Relaxed crystal structures

Tl2ZnSnTe4 (I-42m), relaxed in r2SCAN+rVV10:
{"group": "I-42m", "cell": {"a": 8.506, "c": 6.977}, "sites": [["Tl", "4c", 0, 0.5, 0], ["Zn", "2b", 0, 0, 0.5], ["Sn", "2a", 0, 0, 0], ["Te", "8i", 0.1751, 0.1751, 0.2589]]}

Cs2Hg2ZnTe4 (Ibam), relaxed in r2SCAN+rVV10:
{"group": "Ibam", "cell": {"a": 6.778, "b": 12.616, "c": 15.397}, "sites": [["Cs", "8j", 0.2119, 0.3737, 0], ["Zn", "4a", 0, 0, 0.25], ["Hg", "8g", 0, 0.3071, 0.25], ["Te", "16k", 0.2064, 0.1236, 0.1433]]}

Cs2ZnSnTe4 (Fddd), relaxed in r2SCAN+rVV10:
{"group": "Fddd", "origin": 1, "cell": {"a": 6.767, "b": 14.706, "c": 26.816}, "sites": [["Cs", "16g", 0, 0, 0.3173], ["Sn", "8a", 0, 0, 0], ["Zn", "8b", 0, 0, 0.5], ["Te", "32h", 0.257, 0.1005, 0.0568]]}

Cs2ZnSnTe4 (C2/c), relaxed in r2SCAN+rVV10:
{"group": "C2/c", "cell": {"a": 12.152, "b": 12.087, "c": 17.993, "beta": 99.13}, "sites": [["Cs", "8f", 0.4568, 0.1949, 0.1], ["Cs", "8f", 0.21, 0.0663, 0.6123], ["Sn", "8f", 0.3923, 0.1944, 0.8373], ["Zn", "8f", 0.1357, 0.0541, 0.3255], ["Te", "4e", 0, 0.9184, 0.25], ["Te", "4e", 0, 0.4503, 0.25], ["Te", "8f", 0.2044, 0.4516, 0.0748], ["Te", "8f", 0.2619, 0.1784, 0.2512], ["Te", "8f", 0.4481, 0.3177, 0.5745]]}

Cs2ZnGeTe4 (C2/c), relaxed in r2SCAN+rVV10:
{"group": "C2/c", "cell": {"a": 11.942, "b": 11.825, "c": 17.887, "beta": 98.7}, "sites": [["Cs", "8f", 0.4573, 0.191, 0.0991], ["Cs", "8f", 0.2092, 0.0663, 0.6082], ["Ge", "8f", 0.3956, 0.1944, 0.835], ["Zn", "8f", 0.1361, 0.0542, 0.323], ["Te", "4e", 0, 0.913, 0.25], ["Te", "4e", 0, 0.4403, 0.25], ["Te", "8f", 0.1949, 0.4497, 0.0823], ["Te", "8f", 0.2553, 0.1849, 0.2453], ["Te", "8f", 0.4549, 0.3134, 0.5789]]}

Cs2ZnHfTe4 (C2/c), relaxed in r2SCAN+rVV10:
{"group": "C2/c", "cell": {"a": 12.183, "b": 12.254, "c": 17.839, "beta": 99.32}, "sites": [["Cs", "8f", 0.4637, 0.1896, 0.1061], ["Cs", "8f", 0.2083, 0.0587, 0.6102], ["Hf", "8f", 0.3957, 0.1924, 0.8382], ["Zn", "8f", 0.1352, 0.0545, 0.3269], ["Te", "4e", 0, 0.9211, 0.25], ["Te", "4e", 0, 0.4478, 0.25], ["Te", "8f", 0.2094, 0.4388, 0.0745], ["Te", "8f", 0.2559, 0.1855, 0.2527], ["Te", "8f", 0.4534, 0.3183, 0.5732]]}

Rb2ZnSnTe4 (C2/c), relaxed in r2SCAN+rVV10:
{"group": "C2/c", "cell": {"a": 12.112, "b": 12.059, "c": 17.15, "beta": 100.93}, "sites": [["Rb", "8f", 0.4562, 0.2029, 0.1037], ["Rb", "8f", 0.2096, 0.0626, 0.6193], ["Sn", "8f", 0.399, 0.1846, 0.8441], ["Zn", "8f", 0.1414, 0.0636, 0.3298], ["Te", "4e", 0, 0.9286, 0.25], ["Te", "4e", 0, 0.4603, 0.25], ["Te", "8f", 0.1919, 0.4651, 0.0649], ["Te", "8f", 0.2612, 0.1858, 0.2462], ["Te", "8f", 0.4271, 0.2992, 0.5656]]}

Rb2ZnGeTe4 (C2/c), relaxed in r2SCAN+rVV10:
{"group": "C2/c", "cell": {"a": 11.913, "b": 11.765, "c": 17.077, "beta": 100.11}, "sites": [["Rb", "8f", 0.4582, 0.1959, 0.102], ["Rb", "8f", 0.2086, 0.0643, 0.6146], ["Ge", "8f", 0.4019, 0.1852, 0.8417], ["Zn", "8f", 0.1412, 0.0618, 0.3259], ["Te", "4e", 0, 0.9202, 0.25], ["Te", "4e", 0, 0.4493, 0.25], ["Te", "8f", 0.183, 0.4643, 0.0736], ["Te", "8f", 0.2538, 0.1911, 0.2391], ["Te", "8f", 0.4372, 0.2991, 0.5709]]}

Cs2ZnSnTe4 (Cc), relaxed in r2SCAN+rVV10:
{"group": "Cc", "cell": {"a": 12.098, "b": 12.157, "c": 18, "beta": 99.4}, "sites": [["Cs", "4a", 0.4632, 0.1942, 0.1078], ["Cs", "4a", 0.5349, 0.1781, 0.4032], ["Cs", "4a", 0.2293, 0.0575, 0.6203], ["Cs", "4a", 0.7964, 0.0705, 0.8992], ["Sn", "4a", 0.413, 0.1862, 0.8453], ["Zn", "4a", 0.6226, 0.196, 0.6806], ["Zn", "4a", 0.1594, 0.0686, 0.3332], ["Sn", "4a", 0.8688, 0.0573, 0.1708], ["Te", "4a", 0.0175, 0.9244, 0.2593], ["Te", "4a", 0.0178, 0.447, 0.2561], ["Te", "4a", 0.2022, 0.4413, 0.0821], ["Te", "4a", 0.7868, 0.4315, 0.4318], ["Te", "4a", 0.276, 0.1867, 0.2573], ["Te", "4a", 0.7464, 0.186, 0.2582], ["Te", "4a", 0.4709, 0.3061, 0.5817], ["Te", "4a", 0.5574, 0.3244, 0.9344]]}

Cs2ZnSnTe4 (Fddd), relaxed in r2SCAN+rVV10:
{"group": "Fddd", "origin": 2, "cell": {"a": 6.805, "b": 14.699, "c": 26.014}, "sites": [["Cs", "16g", 0.125, 0.125, 0.4403], ["Zn", "8a", 0.125, 0.125, 0.125], ["Sn", "8b", 0.125, 0.125, 0.625], ["Te", "32h", 0.1199, 0.2773, 0.3145]]}

Cs4Zn2SnGeTe8 (Cc), relaxed in r2SCAN+rVV10:
{"group": "Cc", "cell": {"a": 11.977, "b": 12.053, "c": 17.936, "beta": 99.11}, "sites": [["Cs", "4a", 0.4632, 0.1915, 0.1078], ["Cs", "4a", 0.5302, 0.1755, 0.4037], ["Cs", "4a", 0.2234, 0.0575, 0.6157], ["Cs", "4a", 0.7896, 0.0714, 0.8988], ["Ge", "4a", 0.408, 0.1881, 0.8444], ["Zn", "4a", 0.6157, 0.1969, 0.6815], ["Zn", "4a", 0.1555, 0.0667, 0.3318], ["Sn", "4a", 0.8637, 0.059, 0.1725], ["Te", "4a", 0.0132, 0.9216, 0.258], ["Te", "4a", 0.0059, 0.4393, 0.2599], ["Te", "4a", 0.1912, 0.4474, 0.0846], ["Te", "4a", 0.7888, 0.4247, 0.4272], ["Te", "4a", 0.273, 0.1858, 0.2554], ["Te", "4a", 0.7481, 0.1923, 0.263], ["Te", "4a", 0.4664, 0.3072, 0.5804], ["Te", "4a", 0.5456, 0.3196, 0.9287]]}

Cs4Zn2SnGeTe8 (F222), relaxed in r2SCAN+rVV10:
{"group": "F222", "cell": {"a": 6.761, "b": 14.548, "c": 25.846}, "sites": [["Cs", "8g", 0, 0, 0.3146], ["Cs", "8h", 0.25, 0.25, 0.9351], ["Zn", "4a", 0, 0, 0], ["Sn", "4b", 0, 0, 0.5], ["Zn", "4c", 0.25, 0.25, 0.25], ["Ge", "4d", 0.25, 0.25, 0.75], ["Te", "16k", 0.244, 0.0982, 0.0615], ["Te", "16k", 0.9898, 0.157, 0.1916]]}

Cs4Zn2SnGeTe8 (P-1), relaxed in r2SCAN+rVV10:
{"group": "P-1", "cell": {"a": 8.514, "b": 8.459, "c": 17.943, "alpha": 96.04, "beta": 96.53, "gamma": 89.57}, "sites": [["Cs", "2i", 0.2591, 0.6507, 0.0991], ["Cs", "2i", 0.3511, 0.7304, 0.3997], ["Cs", "2i", 0.1441, 0.2793, 0.612], ["Cs", "2i", 0.727, 0.857, 0.8915], ["Ge", "2i", 0.1993, 0.5901, 0.8375], ["Sn", "2i", 0.4135, 0.801, 0.6649], ["Zn", "2i", 0.0781, 0.1901, 0.3243], ["Zn", "2i", 0.8106, 0.9149, 0.1757], ["Te", "2i", 0.0844, 0.9156, 0.2507], ["Te", "2i", 0.5591, 0.4485, 0.2432], ["Te", "2i", 0.7551, 0.6433, 0.0793], ["Te", "2i", 0.3422, 0.2564, 0.4223], ["Te", "2i", 0.0674, 0.4377, 0.2454], ["Te", "2i", 0.5573, 0.9132, 0.2487], ["Te", "2i", 0.1316, 0.769, 0.5742], ["Te", "2i", 0.2325, 0.8596, 0.9211]]}
